Relaxed point defects in LaTa7O19 (P-6c2)

Each is one defect in a periodic cell, named by the atoms that it adds and removes. Nearby atoms may have rearranged, and its site needn't be the most stable one. Unless it was free, the lattice is the bulk crystal's, which may come from another functional.

One O vacancy (La6O113Ta42, charge +2), loosely relaxed in r2SCAN:
161
Lattice="9.3643 5.4065 0 0 10.813 0 0 0 20.0286" pbc="T T T"
O 1.602 3.828 1.193
O 5.258 4.894 1.156
O 2.477 7.512 1.17
O 8.765 7.509 1.196
O 4.734 9.203 1.167
O 2.143 10.32 1.17
O 8.368 10.283 1.191
O 5.615 12.921 1.152
O 7.849 14.623 1.155
O 3.151 5.523 2.667
O 0.091 10.715 2.672
O 6.12 10.769 2.664
O 1.288 2.003 3.137
O 3.932 3.28 3.065
Ta 2.101 3.79 3.121
Ta 5.117 5.224 3.123
O 0.737 5.495 3.142
O 7.123 5.77 3.062
Ta 8.478 7.096 3.124
Ta 2.118 7.227 3.118
O 5.046 7.188 3.062
O 0.551 8.217 3.056
O 7.361 8.706 3.145
Ta 5.14 9.041 3.121
Ta 8.15 10.719 3.128
Ta 2.084 10.782 3.12
O 3.759 11.575 3.06
Ta 5.421 12.631 3.123
O 7.651 12.563 3.064
Ta 8.204 14.58 3.121
O 3.109 9.008 3.291
O 6.243 3.606 3.389
O 1.968 3.985 4.991
O 4.8 5.198 4.99
O 2.451 6.991 4.958
O 8.72 7.112 4.991
O 5.202 9.445 4.96
O 8.044 10.529 4.999
O 1.711 10.599 4.959
O 5.582 12.37 4.992
O 8.348 14.869 4.988
O 6.242 3.603 6.614
O 3.122 9.011 6.596
O 9.361 9.012 6.727
O 1.577 1.788 6.934
O 3.873 3.116 6.921
Ta 1.985 3.736 6.916
Ta 5.142 5.274 6.893
O 0.789 5.881 6.935
O 7.017 5.881 6.907
Ta 2.259 7.223 6.885
O 4.68 7.21 6.92
Ta 8.483 7.23 6.915
O 6.989 8.534 6.938
O 0.777 8.551 6.926
Ta 5.109 9.159 6.889
Ta 2.007 10.665 6.889
Ta 8.269 10.682 6.921
O 3.901 11.262 6.923
Ta 5.354 12.631 6.892
O 7.837 12.615 6.915
Ta 8.236 14.55 6.891
O 3.122 5.397 7.327
O 9.357 5.41 7.331
O 6.25 10.817 7.331
O 5.244 4.885 8.846
O 2.522 7.509 8.84
O 4.722 9.24 8.841
O 2.124 10.288 8.842
O 5.641 12.914 8.847
O 7.846 14.65 8.846
O 1.615 3.818 8.872
O 8.74 7.505 8.872
O 8.373 10.312 8.874
La 0.001 0 10.017
Ta 6.242 3.605 10.025
La 3.122 5.408 10.017
Ta 3.12 9.011 10.022
Ta 9.363 9.011 10.04
La 6.24 10.814 10.018
O 4.632 3.828 11.148
O 7.243 4.884 11.149
O 3.729 7.507 11.149
O 1.51 9.232 11.147
O 4.119 10.29 11.147
O 6.851 12.913 11.149
O 0.611 2.1 11.158
O 0.998 4.887 11.157
O 7.75 9.231 11.157
O 0 0.001 12.659
O 3.122 5.409 12.659
O 6.242 10.815 12.658
Ta 0.876 1.808 13.147
O 2.345 3.148 13.088
Ta 4.246 3.733 13.138
Ta 1.117 5.258 13.146
Ta 7.358 5.26 13.141
O 5.476 5.886 13.078
O 1.545 7.206 13.083
Ta 4 7.215 13.139
O 7.791 7.207 13.087
O 5.469 8.553 13.085
Ta 1.125 9.139 13.138
Ta 7.368 9.141 13.145
Ta 4.236 10.666 13.139
O 2.353 11.29 13.082
O 8.595 11.288 13.084
O 4.664 12.613 13.079
Ta 7.121 12.621 13.139
O 8.591 13.958 13.081
O 0 3.607 13.379
O 6.242 3.607 13.37
O 3.121 9.013 13.368
O 0.647 1.568 15.029
O 4.156 4.061 15.02
O 1.44 5.189 15.029
O 7.685 5.186 15.021
O 3.769 6.979 15.022
O 1.036 9.462 15.021
O 7.276 9.464 15.028
O 4.558 10.594 15.022
O 6.886 12.38 15.02
O 0 3.607 16.685
O 6.243 3.607 16.677
O 3.121 9.014 16.681
Ta 0.876 1.808 16.902
Ta 4.245 3.733 16.892
Ta 1.118 5.257 16.9
Ta 7.358 5.263 16.892
Ta 4 7.216 16.894
Ta 1.124 9.139 16.893
Ta 7.369 9.144 16.901
Ta 4.236 10.666 16.893
Ta 7.122 12.62 16.892
O 2.344 3.15 16.964
O 5.476 5.887 16.96
O 1.545 7.207 16.969
O 7.792 7.209 16.966
O 5.467 8.556 16.966
O 2.353 11.29 16.969
O 8.595 11.284 16.966
O 4.665 12.614 16.961
O 8.591 13.957 16.957
O 0.001 -0.001 17.389
O 3.124 5.411 17.389
O 6.24 10.816 17.391
O 0.605 2.098 18.906
O 4.628 3.83 18.89
O 1.003 4.882 18.908
O 7.244 4.889 18.892
O 3.731 7.509 18.902
O 1.509 9.234 18.902
O 7.755 9.238 18.906
O 4.117 10.294 18.903
O 6.855 12.909 18.891
Ta 6.241 3.604 19.999
La 3.131 5.421 19.998
Ta 3.119 9.013 20.015
Ta 9.363 9.012 20.024
La 0.004 10.8 19.999
La 6.228 10.813 20.002

One La vacancy (La5O114Ta42, charge -3), loosely relaxed in r2SCAN:
161
Lattice="9.3643 5.4065 0 0 10.813 0 0 0 20.0286" pbc="T T T"
La 6.24 10.811 0.019
O 1.607 3.825 1.134
O 5.25 4.888 1.137
O 2.508 7.508 1.134
O 4.734 9.228 1.146
O 8.367 10.301 1.148
O 5.627 12.912 1.146
O 8.725 7.561 1.192
O 2.181 10.29 1.196
O 7.821 14.586 1.192
O 3.124 5.404 2.624
O 6.237 10.813 2.655
O 0.001 10.808 2.814
O 1.618 1.834 3.055
O 3.911 3.183 3.079
Ta 1.965 3.776 3.113
Ta 5.125 5.238 3.113
O 0.813 5.811 3.08
O 6.969 5.903 3.058
Ta 2.279 7.221 3.11
O 4.641 7.203 3.079
Ta 8.462 7.191 3.066
O 0.759 8.465 3.053
O 6.978 8.544 3.086
Ta 5.091 9.156 3.099
Ta 8.251 10.65 3.103
Ta 2.006 10.722 3.069
O 3.911 11.306 3.087
Ta 5.377 12.645 3.103
O 7.836 12.579 3.092
Ta 8.281 14.538 3.068
O 3.104 9.028 3.385
O 9.353 8.989 3.391
O 6.269 14.418 3.383
O 2.096 4.065 5.014
O 4.804 5.185 5.012
O 2.472 6.968 5.012
O 8.696 7.001 5.009
O 5.199 9.476 5.013
O 1.719 10.593 5.009
O 7.925 10.578 5.017
O 5.602 12.385 5.014
O 8.315 14.842 5.008
O 0.007 3.608 6.672
O 6.236 3.605 6.671
O 3.123 9.003 6.672
O 1.574 1.804 6.94
Ta 1.999 3.744 6.883
Ta 5.133 5.271 6.882
O 0.775 5.874 6.948
O 7.022 5.863 6.942
Ta 2.245 7.218 6.879
O 4.703 7.208 6.944
Ta 8.496 7.217 6.856
O 0.768 8.538 6.944
Ta 5.118 9.158 6.873
Ta 2.009 10.671 6.859
Ta 8.25 10.673 6.878
Ta 5.376 12.62 6.876
Ta 8.235 14.566 6.859
O 3.886 3.127 6.953
O 7.011 8.54 6.953
O 3.903 11.272 6.95
O 7.811 12.615 6.95
O 3.122 5.407 7.37
O 0.002 10.813 7.359
O 6.244 10.811 7.372
O 1.618 3.828 8.875
O 5.246 4.899 8.875
O 2.507 7.501 8.875
O 8.757 7.503 8.872
O 4.733 9.235 8.874
O 2.123 10.299 8.872
O 8.369 10.299 8.875
O 5.634 12.909 8.876
O 7.855 14.644 8.871
La 0.001 0.002 10.013
Ta 0.004 3.595 10.013
Ta 6.25 3.613 10.014
La 3.123 5.409 10.02
Ta 3.114 9.015 10.012
La 6.248 10.809 10.004
O 0.612 2.098 11.157
O 4.629 3.825 11.153
O 1.001 4.889 11.153
O 7.245 4.886 11.156
O 3.734 7.506 11.156
O 1.509 9.235 11.156
O 7.748 9.228 11.155
O 4.124 10.299 11.154
O 6.861 12.908 11.155
O 0.001 0.003 12.674
O 3.123 5.409 12.658
O 6.245 10.815 12.661
O 2.346 3.15 13.081
Ta 4.247 3.741 13.148
Ta 1.124 5.258 13.148
O 5.474 5.879 13.079
O 1.553 7.209 13.078
Ta 3.995 7.21 13.15
O 7.793 7.209 13.089
O 5.471 8.549 13.084
Ta 7.368 9.139 13.138
Ta 4.24 10.666 13.139
O 2.355 11.284 13.085
O 8.602 11.298 13.079
O 4.663 12.613 13.081
Ta 7.123 12.621 13.137
O 8.588 13.964 13.091
Ta 0.872 1.808 13.17
Ta 7.366 5.252 13.174
Ta 1.131 9.151 13.166
O 3.13 9.016 13.358
O 9.361 9.02 13.356
O 6.242 14.413 13.356
O 0.679 1.599 15.017
O 4.167 4.068 15.007
O 1.441 5.179 15.009
O 7.647 5.196 15.019
O 3.76 6.986 15.012
O 1.049 9.428 15.018
O 7.272 9.465 15.01
O 4.562 10.601 15.014
O 6.895 12.378 15.011
O 0.012 3.579 16.631
O 6.265 3.633 16.634
O 3.093 9.022 16.642
O 2.381 3.171 16.928
Ta 4.28 3.761 16.924
Ta 1.115 5.223 16.923
O 5.451 5.905 16.93
O 1.526 7.169 16.93
Ta 3.983 7.239 16.927
O 5.446 8.607 16.936
Ta 7.394 9.18 16.909
Ta 4.249 10.641 16.911
O 8.552 11.219 16.937
O 4.743 12.622 16.935
Ta 7.074 12.626 16.909
Ta 0.92 1.785 16.963
Ta 7.37 5.311 16.966
O 7.735 7.24 16.969
Ta 1.077 9.107 16.957
O 2.427 11.353 16.969
O 8.59 13.886 16.967
O 0.01 10.813 17.198
O 3.123 5.417 17.366
O 6.239 10.817 17.402
O 0.644 2.155 18.828
O 7.184 4.891 18.828
O 1.54 9.184 18.824
O 4.63 3.828 18.872
O 0.997 4.893 18.875
O 3.74 7.509 18.875
O 7.756 9.231 18.887
O 4.112 10.298 18.889
O 6.859 12.919 18.888
Ta 6.339 3.659 20.026
La 3.126 5.408 20.007
Ta 9.362 8.907 20.024
Ta 3.025 9.071 20.023

One Ta vacancy (La6O114Ta41, charge -5), loosely relaxed in r2SCAN:
161
Lattice="9.3643 5.4065 0 0 10.813 0 0 0 20.0286" pbc="T T T"
La -0.001 0.13 -0.001
Ta 6.241 3.604 0.018
La 3.009 5.341 0
La 6.357 10.747 0
O 1.928 3.713 1.168
O 5.255 4.876 1.178
O 8.499 7.284 1.17
O 2.529 7.513 1.151
O 4.714 9.244 1.152
O 2.119 10.273 1.153
O 8.301 10.626 1.173
O 5.635 12.925 1.177
O 7.835 14.635 1.177
O 3.152 5.417 2.716
O 6.213 10.833 2.719
O 9.357 16.183 2.717
Ta 1.977 3.71 2.981
Ta 8.457 7.247 2.984
Ta 8.29 10.688 2.986
O 1.558 1.755 3.079
Ta 5.14 5.268 3.142
O 0.827 5.874 3.074
Ta 2.281 7.206 3.124
O 4.69 7.221 3.096
O 0.778 8.528 3.092
O 6.968 8.568 3.079
Ta 5.104 9.188 3.124
Ta 1.98 10.651 3.125
O 3.882 11.266 3.092
Ta 5.354 12.634 3.141
Ta 8.231 14.548 3.142
O 3.898 3.112 3.164
O 6.994 5.864 3.163
O 7.828 12.636 3.168
O 9.36 9.01 3.293
O 3.119 9.01 3.383
O 6.241 14.415 3.412
O 2.091 4.056 5.023
O 4.809 5.191 5.044
O 2.488 6.995 5.03
O 8.708 6.972 5.023
O 5.177 9.476 5.031
O 1.694 10.562 5.031
O 7.929 10.594 5.025
O 5.583 12.378 5.043
O 8.335 14.869 5.043
O 6.242 3.604 6.679
O 3.12 9.009 6.695
O 9.363 9.009 6.7
Ta 1.992 3.765 6.832
Ta 8.505 7.208 6.832
Ta 8.237 10.665 6.835
O 1.578 1.798 6.927
Ta 5.13 5.264 6.903
O 0.778 5.872 6.928
Ta 2.239 7.213 6.889
O 7.001 8.535 6.932
Ta 5.123 9.148 6.89
Ta 2.011 10.684 6.891
Ta 5.372 12.627 6.9
Ta 8.233 14.561 6.901
O 3.9 3.139 6.979
O 7.019 5.854 6.976
O 4.7 7.206 6.967
O 0.759 8.53 6.971
O 3.896 11.282 6.968
O 7.803 12.622 6.973
O 3.119 5.411 7.38
O 0.006 10.81 7.379
O 6.238 10.808 7.38
O 1.617 3.825 8.88
O 5.243 4.895 8.893
O 2.495 7.5 8.881
O 8.745 7.498 8.881
O 4.741 9.224 8.88
O 2.128 10.312 8.88
O 8.365 10.307 8.88
O 5.631 12.908 8.892
O 7.856 14.642 8.892
La 0.001 0.049 10.014
Ta -0.001 3.604 10.014
Ta 6.242 3.605 10.021
La 3.077 5.381 10.014
Ta 3.121 9.011 10.008
La 6.284 10.789 10.014
O 0.618 2.094 11.149
O 4.618 3.814 11.148
O 0.999 4.896 11.148
O 7.238 4.901 11.147
O 3.734 7.502 11.137
O 1.504 9.232 11.135
O 7.741 9.228 11.148
O 4.123 10.295 11.136
O 6.868 12.908 11.148
O 3.126 5.403 12.649
O 9.359 5.407 12.648
O 6.244 10.82 12.648
O 2.352 11.272 13.049
O 2.351 3.143 13.101
Ta 4.239 3.729 13.137
Ta 7.36 5.266 13.139
O 5.478 5.89 13.058
O 1.558 7.214 13.051
Ta 3.994 7.215 13.127
O 7.786 7.203 13.099
O 5.455 8.56 13.055
Ta 1.129 9.145 13.125
Ta 4.238 10.66 13.128
O 8.595 11.295 13.097
O 4.659 12.611 13.059
Ta 7.126 12.616 13.138
O 8.594 13.955 13.061
Ta 0.859 1.798 13.196
Ta 1.133 5.248 13.198
Ta 7.368 9.16 13.194
O 0 3.607 13.328
O 6.242 3.607 13.333
O 3.121 9.012 13.349
O 0.653 1.569 15.005
O 4.184 4.064 14.997
O 1.437 5.193 15.006
O 7.673 5.16 14.998
O 3.775 6.973 14.985
O 1.03 9.46 14.984
O 7.275 9.462 15.004
O 4.558 10.601 14.986
O 6.867 12.405 14.997
O 6.242 3.607 16.645
O 3.122 9.014 16.617
O 9.362 9.015 16.736
Ta 4.251 3.772 16.903
Ta 7.386 5.232 16.905
O 5.488 5.875 16.936
O 1.538 7.23 16.866
Ta 4.004 7.223 16.887
O 5.454 8.531 16.861
Ta 1.13 9.133 16.886
Ta 4.223 10.671 16.887
O 2.375 11.287 16.864
O 8.55 11.308 16.948
O 4.666 12.631 16.937
Ta 7.083 12.611 16.904
O 8.575 13.956 16.932
Ta 0.899 1.838 17.048
O 2.378 3.183 16.95
Ta 1.075 5.269 17.046
O 7.807 7.159 16.955
Ta 7.374 9.101 17.043
O 3.148 5.431 17.312
O 0.005 10.781 17.313
O 6.21 10.829 17.309
O 0.871 1.879 18.86
O 4.648 3.841 18.875
O 7.243 4.866 18.878
O 1.061 5.218 18.859
O 3.729 7.523 18.851
O 7.435 9.126 18.856
O 1.526 9.231 18.851
O 4.109 10.283 18.851
O 6.838 12.921 18.876
Ta 3.121 9.012 20.01

One Ta vacancy (La6O114Ta41, charge -4, atomic moments summing to 0.9 μB), loosely relaxed in r2SCAN:
161
Lattice="9.3643 5.4065 0 0 10.813 0 0 0 20.0286" pbc="T T T"
La 0.001 0.113 -0.001
Ta 6.241 3.604 0.016
La 3.023 5.349 0.001
La 6.339 10.757 0.001
O 1.933 3.712 1.158
O 5.256 4.876 1.179
O 8.494 7.281 1.162
O 2.532 7.513 1.151
O 4.714 9.247 1.152
O 2.118 10.272 1.153
O 8.299 10.633 1.164
O 5.633 12.924 1.178
O 7.836 14.632 1.179
O 3.152 5.416 2.711
O 6.216 10.833 2.714
O 9.356 16.185 2.712
Ta 1.985 3.708 2.974
Ta 8.452 7.241 2.982
Ta 8.288 10.695 2.987
O 1.555 1.757 3.07
Ta 5.137 5.269 3.142
O 0.827 5.871 3.064
Ta 2.283 7.208 3.125
O 4.691 7.221 3.093
O 0.778 8.53 3.087
O 6.972 8.569 3.072
Ta 5.103 9.188 3.125
Ta 1.98 10.651 3.126
O 3.882 11.265 3.09
Ta 5.352 12.63 3.142
Ta 8.234 14.551 3.142
O 3.894 3.11 3.161
O 6.995 5.867 3.164
O 7.834 12.633 3.171
O 9.359 9.01 3.273
O 3.12 9.01 3.384
O 6.241 14.414 3.406
O 2.069 4.052 5.016
O 4.802 5.187 5.04
O 2.485 6.991 5.027
O 8.713 6.991 5.017
O 5.183 9.476 5.028
O 1.691 10.567 5.029
O 7.946 10.577 5.019
O 5.588 12.377 5.038
O 8.335 14.875 5.039
O 6.242 3.604 6.675
O 3.119 9.01 6.69
O 9.363 9.008 6.688
Ta 1.995 3.763 6.84
Ta 8.502 7.206 6.84
Ta 8.238 10.668 6.845
O 1.576 1.8 6.931
Ta 5.129 5.264 6.901
O 0.777 5.869 6.932
Ta 2.237 7.215 6.888
O 7.005 8.537 6.935
Ta 5.122 9.146 6.888
Ta 2.013 10.686 6.89
Ta 5.372 12.626 6.898
Ta 8.234 14.562 6.899
O 3.897 3.141 6.968
O 7.021 5.855 6.964
O 4.704 7.205 6.962
O 0.755 8.526 6.967
O 3.895 11.286 6.963
O 7.802 12.618 6.959
O 3.119 5.412 7.377
O 0.006 10.81 7.376
O 6.238 10.808 7.376
O 1.614 3.828 8.876
O 5.243 4.894 8.888
O 2.499 7.501 8.879
O 8.749 7.5 8.877
O 4.739 9.228 8.878
O 2.127 10.31 8.878
O 8.365 10.303 8.877
O 5.632 12.909 8.886
O 7.854 14.642 8.886
La 0 0.041 10.014
Ta 0 3.604 10.014
Ta 6.241 3.605 10.021
La 3.085 5.388 10.017
Ta 3.12 9.011 10.007
La 6.276 10.794 10.013
O 4.62 3.816 11.15
O 7.239 4.898 11.149
O 3.734 7.504 11.143
O 1.505 9.232 11.141
O 4.122 10.294 11.142
O 0.614 2.096 11.153
O 0.999 4.891 11.153
O 7.745 9.23 11.152
O 6.864 12.908 11.15
O 3.126 5.403 12.653
O 9.358 5.406 12.652
O 6.244 10.82 12.652
O 2.348 3.144 13.097
Ta 4.239 3.726 13.138
Ta 7.357 5.267 13.14
O 5.479 5.895 13.062
O 1.558 7.211 13.064
Ta 3.993 7.214 13.129
O 7.788 7.205 13.095
O 5.458 8.562 13.071
Ta 1.128 9.146 13.128
Ta 4.239 10.66 13.13
O 2.349 11.273 13.062
O 8.595 11.291 13.094
O 4.655 12.609 13.064
Ta 7.128 12.617 13.139
O 8.596 13.953 13.066
Ta 0.862 1.797 13.187
Ta 1.133 5.252 13.189
Ta 7.367 9.158 13.183
O 0 3.607 13.341
O 6.242 3.607 13.338
O 3.121 9.012 13.354
O 0.646 1.591 15.012
O 4.178 4.064 15
O 1.423 5.178 15.012
O 7.674 5.165 15.001
O 3.77 6.97 14.989
O 1.031 9.467 14.988
O 7.299 9.455 15.009
O 4.561 10.598 14.991
O 6.87 12.4 15
O 6.242 3.606 16.644
O 3.123 9.014 16.622
O 9.361 9.015 16.757
Ta 4.252 3.773 16.903
Ta 7.386 5.23 16.904
O 5.487 5.874 16.94
O 1.536 7.228 16.866
Ta 4.002 7.219 16.887
O 5.46 8.528 16.857
Ta 1.128 9.135 16.886
Ta 4.226 10.674 16.886
O 2.374 11.292 16.865
O 4.667 12.631 16.94
Ta 7.083 12.612 16.903
O 8.575 13.955 16.935
O 2.375 3.184 16.959
Ta 1.078 5.278 17.049
O 7.81 7.161 16.964
Ta 7.367 9.098 17.041
O 8.552 11.305 16.956
Ta 0.905 1.832 17.052
O 3.146 5.431 17.317
O 0.006 10.782 17.317
O 6.212 10.825 17.314
O 3.731 7.524 18.849
O 1.527 9.23 18.85
O 4.109 10.285 18.85
O 0.874 1.876 18.869
O 4.649 3.843 18.875
O 7.245 4.864 18.878
O 1.061 5.225 18.867
O 7.427 9.123 18.863
O 6.835 12.919 18.876
Ta 3.12 9.012 20.013

One interstitial La atom (La7O114Ta42, charge +3), loosely relaxed in r2SCAN:
163
Lattice="9.3643 5.4065 0 0 10.813 0 0 0 20.0286" pbc="T T T"
La 3.122 1.804 0.576
O 1.763 3.722 1.072
O 5.217 4.884 1.122
O 8.771 7.482 1.124
O 2.488 7.598 1.147
O 4.743 9.259 1.125
O 2.138 10.481 1.07
O 5.464 12.831 1.073
O 7.784 14.574 1.147
O 8.457 10.267 1.151
O 3.103 5.435 2.632
O 6.275 10.805 2.639
O 9.349 16.191 2.634
O 1.615 1.791 2.93
O 3.865 3.119 2.93
O 3.884 11.326 2.919
O 7.014 5.842 3.048
O 4.684 7.213 3.048
O 7.022 8.527 3.048
Ta 5.12 5.264 3.109
O 0.796 5.853 3.083
Ta 8.48 7.202 3.11
O 0.775 8.569 3.077
Ta 5.13 9.138 3.106
O 7.791 12.606 3.081
Ta 1.993 3.814 3.187
Ta 2.259 7.245 3.152
Ta 1.951 10.639 3.186
Ta 8.271 10.653 3.153
Ta 5.429 12.584 3.188
Ta 8.208 14.559 3.152
O 0.031 3.581 3.327
O 3.126 9.05 3.333
O 6.21 14.393 3.332
O 2.138 4.028 5.016
O 4.799 5.166 4.979
O 2.477 6.993 4.999
O 8.733 6.976 4.977
O 5.197 9.481 4.975
O 7.942 10.574 5
O 1.691 10.65 5.015
O 5.535 12.351 5.016
O 8.313 14.869 5
O 0.011 3.603 6.63
O 3.114 9.019 6.629
O 6.236 14.406 6.627
Ta 1.991 3.736 6.943
Ta 5.135 5.271 6.879
O 0.782 5.868 6.939
O 7.019 5.867 6.917
Ta 2.244 7.224 6.907
O 4.696 7.21 6.917
Ta 8.488 7.219 6.879
O 0.759 8.538 6.943
O 7.009 8.537 6.922
Ta 5.114 9.152 6.876
Ta 2.02 10.678 6.944
Ta 8.259 10.672 6.909
Ta 5.359 12.632 6.943
O 7.817 12.608 6.938
Ta 8.231 14.553 6.908
O 1.579 1.799 6.956
O 3.88 3.123 6.964
O 3.897 11.278 6.959
O 3.124 5.408 7.356
O 9.361 5.405 7.357
O 6.243 10.809 7.356
O 1.615 3.827 8.881
O 5.247 4.879 8.853
O 2.516 7.512 8.865
O 8.764 7.511 8.853
O 4.719 9.24 8.852
O 2.123 10.303 8.881
O 8.373 10.289 8.865
O 5.629 12.907 8.881
O 7.842 14.64 8.864
Ta 6.238 3.613 10.028
La 3.126 5.411 10.02
La 9.362 5.407 10.02
Ta 3.131 9.011 10.026
Ta 9.359 9.003 10.029
La 6.245 10.809 10.018
O 0.604 2.095 11.166
O 4.63 3.833 11.165
O 0.998 4.877 11.167
O 7.237 4.891 11.161
O 3.74 7.507 11.162
O 1.518 9.234 11.167
O 7.749 9.225 11.161
O 4.128 10.289 11.165
O 6.847 12.918 11.168
O -0.001 0 12.676
O 3.122 5.409 12.676
O 6.245 10.815 12.675
Ta 0.88 1.808 13.139
O 2.348 3.143 13.097
Ta 4.246 3.729 13.137
Ta 1.114 5.259 13.145
Ta 7.354 5.258 13.13
O 5.474 5.888 13.095
O 1.548 7.206 13.095
Ta 4.001 7.22 13.129
O 7.787 7.203 13.098
O 5.473 8.553 13.099
Ta 1.128 9.137 13.142
Ta 7.372 9.137 13.128
Ta 4.235 10.668 13.137
O 2.355 11.292 13.09
O 8.597 11.289 13.093
O 4.664 12.613 13.094
Ta 7.124 12.623 13.142
O 8.592 13.958 13.097
O 0.001 3.602 13.389
O 6.24 3.608 13.389
O 3.126 9.016 13.389
O 0.655 1.563 15.039
O 4.151 4.054 15.039
O 1.434 5.183 15.042
O 7.675 5.174 15.029
O 3.761 6.992 15.03
O 1.043 9.459 15.042
O 7.294 9.463 15.029
O 4.563 10.602 15.038
O 6.89 12.39 15.04
O 0.019 3.589 16.737
O 6.224 3.604 16.742
O 3.125 9.035 16.743
Ta 0.885 1.788 16.893
Ta 4.232 3.743 16.892
Ta 1.124 5.26 16.908
Ta 7.353 5.258 16.874
Ta 4 7.226 16.874
Ta 1.115 9.14 16.906
Ta 7.382 9.141 16.875
Ta 4.257 10.673 16.89
Ta 7.113 12.612 16.906
O 2.353 3.153 16.953
O 5.466 5.881 16.968
O 1.554 7.211 16.977
O 7.796 7.202 16.97
O 5.468 8.57 16.965
O 2.355 11.297 16.951
O 8.593 11.269 16.976
O 4.682 12.608 16.954
O 8.577 13.962 16.975
O 3.138 5.429 17.427
O 9.343 5.41 17.427
O 6.254 10.793 17.43
O 1.012 4.902 18.916
O 7.145 4.892 18.896
O 3.787 7.59 18.895
O 7.8 9.147 18.895
O 1.49 9.236 18.913
O 6.864 12.892 18.916
O 0.857 2.035 19.001
O 4.452 3.646 19.002
O 4.055 10.538 19.004
Ta 0.013 3.59 20.001
Ta 6.225 3.599 19.999
La 9.238 5.336 20.012
La 3.124 5.555 20.01
Ta 3.125 9.031 19.999
La 6.372 10.737 20.011

One interstitial Ta atom (La6O114Ta43, charge +5), loosely relaxed in r2SCAN:
163
Lattice="9.3643 5.4065 0 0 10.813 0 0 0 20.0286" pbc="T T T"
O 1.665 3.721 1.13
O 2.187 10.383 1.13
O 5.517 12.919 1.133
O 5.216 4.836 1.199
O 2.528 7.523 1.176
O 8.816 7.505 1.196
O 4.703 9.283 1.195
O 8.379 10.271 1.174
O 7.826 14.639 1.175
O 0.005 0.011 2.665
O 3.133 5.389 2.674
O 6.231 10.809 2.671
Ta 1.92 3.842 2.994
Ta 1.959 10.551 2.994
Ta 5.49 12.632 2.996
Ta 5.152 5.284 3.134
O 0.805 5.825 3.089
O 7.026 5.859 3.086
Ta 2.275 7.213 3.117
O 4.693 7.206 3.086
Ta 8.465 7.222 3.132
O 7.015 8.541 3.076
O 0.795 8.592 3.094
Ta 5.124 9.122 3.128
Ta 8.238 10.649 3.116
O 7.768 12.61 3.092
Ta 8.222 14.582 3.115
O 1.671 1.785 3.276
O 3.824 3.045 3.281
O 3.86 11.359 3.262
O 0.012 3.604 3.385
O 3.118 9.012 3.388
O 6.236 14.403 3.385
Ta 3.119 1.8 5.006
O 2.164 3.625 5.004
O 4.798 5.175 5.008
O 2.488 6.952 5.004
O 8.73 6.969 5.005
O 5.214 9.487 5.001
O 7.908 10.583 5.005
O 2.025 10.873 5.004
O 5.177 12.521 5.005
O 8.332 14.897 5.004
O 0.016 3.608 6.625
O 6.233 3.598 6.629
O 3.115 9.013 6.617
O 1.673 1.782 6.733
O 3.818 3.029 6.729
O 3.869 11.342 6.752
Ta 5.158 5.303 6.881
O 0.806 5.831 6.919
O 7.028 5.868 6.923
Ta 2.278 7.214 6.893
O 4.691 7.217 6.923
Ta 8.464 7.233 6.878
O 7.012 8.549 6.931
O 0.796 8.599 6.918
Ta 5.118 9.143 6.876
Ta 8.242 10.655 6.894
O 7.769 12.616 6.913
Ta 8.221 14.587 6.893
Ta 1.925 3.84 7.015
Ta 1.955 10.55 7.015
Ta 5.49 12.638 7.013
O 0.002 0.016 7.344
O 3.135 5.388 7.334
O 6.235 10.816 7.34
O 5.218 4.844 8.812
O 2.53 7.524 8.833
O 8.816 7.507 8.814
O 4.7 9.29 8.814
O 8.383 10.277 8.835
O 7.825 14.643 8.835
O 1.664 3.723 8.879
O 2.184 10.384 8.88
O 5.516 12.922 8.877
Ta 6.243 3.648 10.078
La 3.129 5.417 10.063
La 9.356 5.407 10.062
Ta 3.158 8.99 10.078
Ta 9.327 8.992 10.079
La 6.248 10.806 10.062
O 0.993 4.878 11.118
O 7.224 4.927 11.136
O 3.776 7.501 11.138
O 1.521 9.228 11.12
O 7.727 9.198 11.136
O 6.851 12.925 11.119
O 0.589 2.086 11.153
O 4.628 3.851 11.152
O 4.144 10.281 11.153
O 3.118 5.411 12.647
O 0.002 10.809 12.646
O 6.249 10.817 12.646
O 2.344 3.146 13.079
Ta 1.112 5.261 13.146
O 5.476 5.885 13.095
O 1.547 7.207 13.061
O 7.789 7.206 13.095
O 5.471 8.552 13.097
Ta 1.128 9.135 13.142
O 2.357 11.286 13.076
O 8.597 11.287 13.061
O 4.672 12.616 13.078
Ta 7.124 12.625 13.144
O 8.588 13.961 13.063
Ta 0.882 1.803 13.153
Ta 4.242 3.733 13.153
Ta 7.362 5.265 13.16
Ta 4.006 7.21 13.159
Ta 7.363 9.138 13.159
Ta 4.241 10.671 13.154
O 6.244 3.611 13.354
O 3.126 9.011 13.356
O 9.363 9.012 13.354
O 0.64 1.558 15.019
O 4.151 4.069 15.019
O 1.422 5.2 15.02
O 7.705 5.174 15.02
O 3.747 6.963 15.019
O 1.034 9.441 15.019
O 7.28 9.487 15.019
O 4.578 10.592 15.019
O 6.911 12.392 15.019
O 6.244 3.61 16.685
O 3.127 9.01 16.683
O 9.363 9.011 16.684
Ta 0.882 1.803 16.886
Ta 4.242 3.732 16.886
Ta 1.112 5.261 16.894
Ta 7.363 5.263 16.879
O 5.477 5.884 16.942
Ta 4.006 7.209 16.879
O 7.789 7.204 16.945
O 5.472 8.551 16.941
Ta 1.129 9.136 16.894
Ta 7.363 9.136 16.88
Ta 4.241 10.67 16.885
Ta 7.125 12.624 16.895
O 2.345 3.145 16.959
O 1.548 7.207 16.977
O 2.356 11.284 16.961
O 8.598 11.289 16.978
O 4.671 12.615 16.962
O 8.589 13.962 16.975
O 3.118 5.41 17.392
O 0.002 10.809 17.393
O 6.251 10.816 17.392
O 0.592 2.085 18.885
O 4.63 3.852 18.886
O 0.993 4.879 18.92
O 7.224 4.927 18.904
O 3.779 7.499 18.901
O 1.523 9.229 18.918
O 7.73 9.199 18.902
O 4.145 10.281 18.886
O 6.852 12.924 18.919
Ta 6.243 3.647 19.961
La 3.129 5.414 19.976
La 9.357 5.406 19.977
Ta 3.159 8.988 19.959
Ta 9.329 8.99 19.961
La 6.248 10.804 19.976
